Relaxed surfaces of Ba2BiSbO6 (Fm-3m)

Miller indices refer to the conventional cell with roughly a = 8.5 Å. A slab's termination, or an adsorbate's site, needn't be the most stable one. Unless it was free, the lattice is the bulk crystal's, which may come from another functional.

A (111) slab (12 Ba, 6 Bi, 36 O and 6 Sb atoms), relaxed in r2SCAN with the first 22 atoms held:
60
Lattice="6.0659 0 0 0 10.5064 0 0 0 30.6583" pbc="T T F"
Bi 0 3.502 12.853
Bi 3.033 8.755 12.853
Ba 3.033 1.751 14.091
Ba 0 7.004 14.091
O 0 1.627 14.179
O 1.624 4.44 14.179
O 4.442 4.44 14.179
O 3.033 6.88 14.179
O 1.409 9.693 14.179
O 4.657 9.693 14.179
Sb 0 0 15.329
Sb 3.033 5.253 15.329
O 1.409 0.813 16.479
O 4.657 0.813 16.479
O 3.033 3.627 16.479
O 1.624 6.067 16.479
O 4.442 6.067 16.479
O 0 8.88 16.479
Ba 0 3.502 16.567
Ba 3.033 8.755 16.567
Bi 3.033 1.751 17.806
Bi 0 7.004 17.806
Bi 0 0.018 8.053
O 1.494 0.965 9.079
O 4.572 0.965 9.079
Ba 0 3.815 9.235
O 3.033 3.385 9.33
O 1.439 6.26 9.329
O 4.626 6.26 9.329
Ba 3.033 8.345 9.304
O 0 8.858 9.27
Sb 3.033 1.745 10.298
Sb 0 7.012 10.376
O 3.033 0.005 11.224
Ba 3.033 5.178 11.372
O 1.604 2.415 11.54
O 4.462 2.415 11.54
O 0 5.359 11.534
O 1.38 7.873 11.548
O 4.686 7.873 11.548
Ba 0 0.027 11.662
Ba 0 10.479 18.997
O 1.38 2.634 19.11
O 4.686 2.634 19.11
O 0 5.147 19.124
O 1.604 8.092 19.118
O 4.462 8.092 19.118
Ba 3.033 5.328 19.286
O 3.033 10.501 19.434
Sb 0 3.495 20.282
Sb 3.033 8.761 20.36
O 1.439 4.246 21.329
O 4.626 4.246 21.329
O 3.033 7.121 21.328
O 0 1.649 21.389
Ba 3.033 2.161 21.355
Ba 0 6.692 21.423
O 1.494 9.542 21.579
O 4.572 9.542 21.579
Bi 0 10.489 22.605

A (111) slab (6 Ba, 3 Bi, 18 O and 3 Sb atoms), relaxed in r2SCAN with the first 10 atoms held:
30
Lattice="6.0659 0 0 -3.0329 5.2532 0 0 0 29.5081" pbc="T T F"
Sb 3.033 1.751 12.853
O 3.033 0.124 14.003
O 1.624 2.564 14.003
O 4.442 2.564 14.003
Ba 0 0 14.091
Bi 0 3.502 15.329
Ba 3.033 1.751 16.567
O 0 1.627 16.655
O -1.624 4.44 16.655
O 1.624 4.44 16.655
Sb 0 3.502 7.921
O 0 1.883 8.981
O -1.402 4.312 8.981
O 1.402 4.312 8.981
Ba 3.033 1.751 9.397
Bi 0 0 10.305
O 1.643 0.948 11.604
O 4.423 0.948 11.604
O 3.033 3.356 11.604
Ba 0 3.502 11.8
Sb 0 0 17.85
O 1.456 0.841 18.897
O 4.61 0.841 18.897
O 3.033 3.572 18.897
Ba 0 3.502 19.271
Bi 3.033 1.751 20.408
O -1.479 2.648 21.271
O 1.479 2.648 21.271
O 0 5.21 21.271
Ba 0 0 21.42

A (100) slab (6 Ba, 3 Bi, 18 O and 3 Sb atoms), relaxed in r2SCAN with the first 10 atoms held:
30
Lattice="6.0659 0 0 0 6.0659 0 0 0 26.6755" pbc="T T F"
O 3.033 3.033 12.189
Ba 3.033 0 12.342
Ba 0 3.033 12.342
O 0 0 12.494
Sb 0 0 14.486
O 1.409 1.409 14.486
O 4.657 1.409 14.486
Bi 3.033 3.033 14.486
O 1.409 4.657 14.486
O 4.657 4.657 14.486
O 0 0 7.921
O 3.033 3.033 8.158
Ba 3.033 0 8.254
Ba 0 3.033 8.254
Bi 0 0 10.1
O 1.625 1.625 10.149
O 4.441 1.625 10.149
O 1.625 4.441 10.149
O 4.441 4.441 10.149
Sb 3.033 3.033 10.151
O 3.033 3.033 16.637
O 0 0 16.665
Ba 3.033 0 16.693
Ba 0 3.033 16.693
O 1.639 1.639 18.587
O 4.427 1.639 18.587
Sb 3.033 3.033 18.55
O 1.639 4.427 18.587
O 4.427 4.427 18.587
Bi 0 0 18.836

A (210) slab (12 Ba, 6 Bi, 36 O and 6 Sb atoms), relaxed in r2SCAN with the first 24 atoms held:
60
Lattice="8.5784 0 0 -4.2892 9.591 0 0 0 27.3092" pbc="T T F"
O 4.289 1.782 11.668
Ba -2.145 6.714 11.736
Ba 2.145 6.714 11.736
O 0 2.055 11.805
O 0 8.7 12.559
Sb 0 3.836 12.695
O 1.992 3.836 12.695
Bi 4.289 3.836 12.695
O 6.586 3.836 12.695
O 4.289 8.564 12.832
O 0 5.618 13.586
Ba 2.145 0.959 13.655
Ba 6.434 0.959 13.655
O 4.289 5.891 13.723
O 0 2.945 14.477
O -2.297 7.673 14.614
Bi 0 7.673 14.614
O 2.297 7.673 14.614
Sb 4.289 7.673 14.614
O 4.289 2.809 14.75
O 4.289 9.455 15.505
O 4.289 0.136 15.641
Ba -2.145 4.795 15.573
Ba 2.145 4.795 15.573
Ba 2.154 8.856 8.177
O 4.214 3.956 8.328
O -0.366 1.28 8.893
O 2.24 5.922 8.936
O 4.33 7.636 8.939
O 4.482 0.846 9.04
Sb 4.263 5.719 9.025
Bi -0.082 5.815 8.955
O -2.288 5.594 9.183
Ba 2.32 2.614 9.569
Ba 6.329 2.829 9.834
O 0.04 7.644 9.944
Bi 0.062 0.104 10.625
O 2.331 0.078 10.824
O 0.014 4.748 10.777
O 2.013 9.421 10.827
Sb 0.01 9.575 10.774
O 4.212 5.329 10.917
O 0.078 6.181 16.392
O 6.247 1.841 16.485
Sb 4.28 1.934 16.536
O 2.276 2.088 16.482
O 4.275 6.761 16.532
Bi -0.062 1.815 16.685
O 4.249 3.865 17.365
Ba -2.04 8.68 17.475
Ba 1.969 8.895 17.741
O -2.001 5.916 18.126
O 4.097 1.072 18.269
Sb 0.026 5.79 18.284
O 0.366 0.638 18.416
O -0.041 3.873 18.37
O 2.049 5.587 18.373
Bi 4.371 5.694 18.354
O 0.075 7.553 18.981
Ba 2.136 2.653 19.132

A (311) slab (8 Ba, 4 Bi, 24 O and 4 Sb atoms), relaxed in r2SCAN with the first 15 atoms held:
40
Lattice="6.0659 0 0 -3.0329 10.0591 0 0 0 26.146" pbc="T T F"
Bi 0 5.487 11.179
O 3.033 1.894 11.688
Ba 0 1.829 11.826
O -1.624 6.956 11.872
O 1.624 6.956 11.872
Sb 3.033 8.23 12.472
Ba 3.033 4.572 13.119
O -1.624 9.504 13.073
O 1.624 9.504 13.073
O 0 4.507 13.257
Bi 3.033 0.914 13.766
O 3.033 7.381 14.274
Ba 0 7.316 14.412
O 1.409 2.384 14.458
O 4.657 2.384 14.458
O 3.26 3.76 8.214
Ba -0.097 3.669 8.254
O 1.513 8.41 8.518
Bi 2.814 9.943 8.619
O -0.361 6.024 9.119
Ba 3 6.253 9.294
O 4.534 1.353 9.386
O 1.561 1.586 9.383
Sb 3.045 2.749 9.855
Ba -0.038 9.135 10.482
O 1.743 4.116 10.56
O 3.215 9.21 10.643
O 4.569 3.793 10.674
Sb 0 3.759 15.068
O -1.507 5.074 15.533
O 1.514 5.065 15.531
Ba 0.007 0.358 15.715
Bi 3.034 6.583 16.26
O -1.45 8.267 16.527
O 1.451 8.276 16.521
O 3.022 0.629 16.734
O -0.006 2.869 16.776
Ba 3.042 3.09 16.839
Sb 0.001 8.979 17.565
O 0.006 8.797 19.368
